Relaxed surfaces of Hf3C4Mo2 (R-3m)

Miller indices refer to the conventional cell with roughly a = 3.2 Å, c = 37.8 Å. A slab's termination, or an adsorbate's site, needn't be the most stable one. Unless it was free, the lattice is the bulk crystal's, which may come from another functional.

A (10-17) slab (12 C, 9 Hf and 6 Mo atoms), relaxed in RPBE with the first 9 atoms held:
27
Lattice="3.213 0 0 -1.6065 14.3565 0 0 0 21.8463" pbc="T T F"
Mo 1.607 8.009 9.982
C 0 9.39 10.322
Hf 1.607 11.105 10.492
C 0 12.712 10.717
Hf 0 0 10.923
C 1.607 1.644 11.129
Hf 0 3.251 11.355
C 1.607 4.967 11.525
Mo 0 6.347 11.865
C 1.606 8.144 7.802
Mo 0 6.829 8.026
Hf 0 9.84 8.083
C 1.606 11.421 8.152
Hf 0 13.036 8.478
C 0 0.344 8.576
Hf 1.606 1.918 8.885
C 0 3.676 8.99
Mo 1.606 4.965 9.445
Mo 0 9.391 12.402
C 1.606 10.681 12.857
Hf 0 12.438 12.961
C 1.606 14.012 13.27
Hf 1.606 1.321 13.368
C 0 2.936 13.694
Hf 1.606 4.517 13.763
Mo 1.606 7.528 13.82
C 0 6.213 14.044

A (10-17) slab (12 C, 9 Hf and 6 Mo atoms), relaxed in RPBE with the first 14 atoms held:
27
Lattice="3.213 0 0 -1.6065 14.3565 0 0 0 21.8463" pbc="T T F"
C 1.606 8.144 6.552
Mo 0 6.829 6.776
Hf 0 9.84 6.833
C 1.606 11.421 6.902
Hf 0 13.036 7.228
C 0 0.344 7.326
Hf 1.606 1.918 7.635
C 0 3.676 7.74
Mo 1.606 4.965 8.195
Mo 1.607 8.009 8.732
C 0 9.39 9.072
Hf 1.607 11.105 9.242
C 0 12.712 9.467
Hf 0 0 9.673
C 1.606 1.608 9.887
Hf 0 3.204 10.113
C 1.606 4.865 10.296
Mo -0.001 6.307 10.495
Mo 0 9.418 11.147
C 1.606 10.702 11.61
Hf 0 12.44 11.713
C 1.606 14.009 12.031
Hf 1.606 1.3 12.134
C 0 2.921 12.449
Mo 1.606 7.504 12.417
Hf 1.606 4.503 12.504
C 0 6.196 12.699

A (10-17) slab with H added as an adsorbate (24 C, 1 H, 18 Hf and 12 Mo atoms), relaxed in RPBE with the first 28 atoms held:
55
Lattice="6.426 0 0 -1.6065 14.3565 0 0 0 21.8463" pbc="T T F"
C 1.606 8.144 6.552
C 4.819 8.144 6.552
Mo 0 6.829 6.776
Mo 3.213 6.829 6.776
Hf 0 9.84 6.833
Hf 3.213 9.84 6.833
C 1.606 11.421 6.902
C 4.819 11.421 6.902
Hf 0 13.036 7.228
Hf 3.213 13.036 7.228
C 0 0.344 7.326
C 3.213 0.344 7.326
Hf 1.606 1.918 7.635
Hf 4.819 1.918 7.635
C 0 3.676 7.74
C 3.213 3.676 7.74
Mo 1.606 4.965 8.195
Mo 4.819 4.965 8.195
Mo 1.607 8.009 8.732
Mo 4.82 8.009 8.732
C 0 9.39 9.072
C 3.213 9.39 9.072
Hf 1.607 11.105 9.242
Hf 4.82 11.105 9.242
C 0 12.712 9.467
C 3.213 12.712 9.467
Hf 0 0 9.673
Hf 3.213 0 9.673
C 1.606 1.611 9.884
C 4.82 1.61 9.886
Hf 0 3.212 10.11
Hf 3.213 3.211 10.109
C 1.606 4.88 10.297
C 4.82 4.879 10.297
Mo 0.003 6.326 10.519
Mo 3.215 6.322 10.504
Mo -0.001 9.41 11.153
Mo 3.212 9.409 11.158
C 1.62 10.714 11.584
C 4.807 10.713 11.585
Hf 0 12.437 11.705
Hf 3.213 12.433 11.703
C 1.606 14.01 12.025
C 4.821 14.011 12.026
Hf 1.606 1.296 12.131
Hf 4.82 1.296 12.131
C 0 2.92 12.448
C 3.213 2.914 12.449
Hf 1.614 4.491 12.504
Hf 4.813 4.491 12.504
Mo 1.574 7.487 12.495
Mo 4.848 7.487 12.495
C -0.001 6.157 12.734
C 3.213 6.195 12.692
H -0.001 8.644 13.001

A (10-17) slab with N added as an adsorbate (24 C, 18 Hf, 12 Mo and 1 N atoms), relaxed in RPBE with the first 28 atoms held:
55
Lattice="6.426 0 0 -1.6065 14.3565 0 0 0 21.8463" pbc="T T F"
C 1.606 8.144 6.552
C 4.819 8.144 6.552
Mo 0 6.829 6.776
Mo 3.213 6.829 6.776
Hf 0 9.84 6.833
Hf 3.213 9.84 6.833
C 1.606 11.421 6.902
C 4.819 11.421 6.902
Hf 0 13.036 7.228
Hf 3.213 13.036 7.228
C 0 0.344 7.326
C 3.213 0.344 7.326
Hf 1.606 1.918 7.635
Hf 4.819 1.918 7.635
C 0 3.676 7.74
C 3.213 3.676 7.74
Mo 1.606 4.965 8.195
Mo 4.819 4.965 8.195
Mo 1.607 8.009 8.732
Mo 4.82 8.009 8.732
C 0 9.39 9.072
C 3.213 9.39 9.072
Hf 1.607 11.105 9.242
Hf 4.82 11.105 9.242
C 0 12.712 9.467
C 3.213 12.712 9.467
Hf 0 0 9.673
Hf 3.213 0 9.673
C 1.606 1.61 9.885
C 4.819 1.609 9.887
Hf 0 3.221 10.117
Hf 3.213 3.211 10.116
C 1.611 4.889 10.31
C 4.815 4.889 10.31
Mo 0.001 6.338 10.519
Mo 3.215 6.319 10.53
Mo 3.212 9.331 11.133
Mo -0.001 9.344 11.172
C 1.63 10.674 11.547
C 4.796 10.674 11.547
Hf -0.001 12.407 11.699
Hf 3.213 12.399 11.694
C 1.605 13.985 12.021
C 4.821 13.983 12.023
Hf 1.604 1.275 12.132
Hf 4.821 1.274 12.133
C 0 2.892 12.457
C 3.213 2.888 12.452
Hf 1.623 4.472 12.521
Hf 4.803 4.471 12.522
C 0 6.049 12.664
Mo 1.484 7.507 12.687
Mo 4.946 7.507 12.688
C 3.214 6.183 12.809
N 0.002 8.601 13.31

A (10-17) slab with N added as an adsorbate (24 C, 18 Hf, 12 Mo and 1 N atoms), relaxed in RPBE with the first 28 atoms held:
55
Lattice="6.426 0 0 -1.6065 14.3565 0 0 0 21.8463" pbc="T T F"
C 1.606 8.144 6.552
C 4.819 8.144 6.552
Mo 0 6.829 6.776
Mo 3.213 6.829 6.776
Hf 0 9.84 6.833
Hf 3.213 9.84 6.833
C 1.606 11.421 6.902
C 4.819 11.421 6.902
Hf 0 13.036 7.228
Hf 3.213 13.036 7.228
C 0 0.344 7.326
C 3.213 0.344 7.326
Hf 1.606 1.918 7.635
Hf 4.819 1.918 7.635
C 0 3.676 7.74
C 3.213 3.676 7.74
Mo 1.606 4.965 8.195
Mo 4.819 4.965 8.195
Mo 1.607 8.009 8.732
Mo 4.82 8.009 8.732
C 0 9.39 9.072
C 3.213 9.39 9.072
Hf 1.607 11.105 9.242
Hf 4.82 11.105 9.242
C 0 12.712 9.467
C 3.213 12.712 9.467
Hf 0 0 9.673
Hf 3.213 0 9.673
C 1.605 1.609 9.885
C 4.821 1.608 9.884
Hf -0.001 3.211 10.113
Hf 3.214 3.213 10.111
C 1.607 4.868 10.303
C 4.818 4.878 10.296
Mo 0.018 6.321 10.518
Mo 3.195 6.322 10.523
Mo -0.044 9.402 11.144
Mo 3.258 9.401 11.143
C 4.82 10.731 11.56
Hf -0.016 12.47 11.719
Hf 3.23 12.47 11.719
C 1.606 10.738 11.912
C 1.607 14.028 12.008
C 4.82 14.011 12.047
Hf 1.607 1.305 12.128
Hf 4.818 1.306 12.13
C -0.001 2.915 12.445
Mo 4.82 7.468 12.356
C 3.215 2.91 12.456
Hf 1.607 4.479 12.516
Hf 4.819 4.485 12.51
Mo 1.606 7.459 12.547
N 1.608 9.471 12.481
C -0.001 6.165 12.749
C 3.216 6.166 12.755
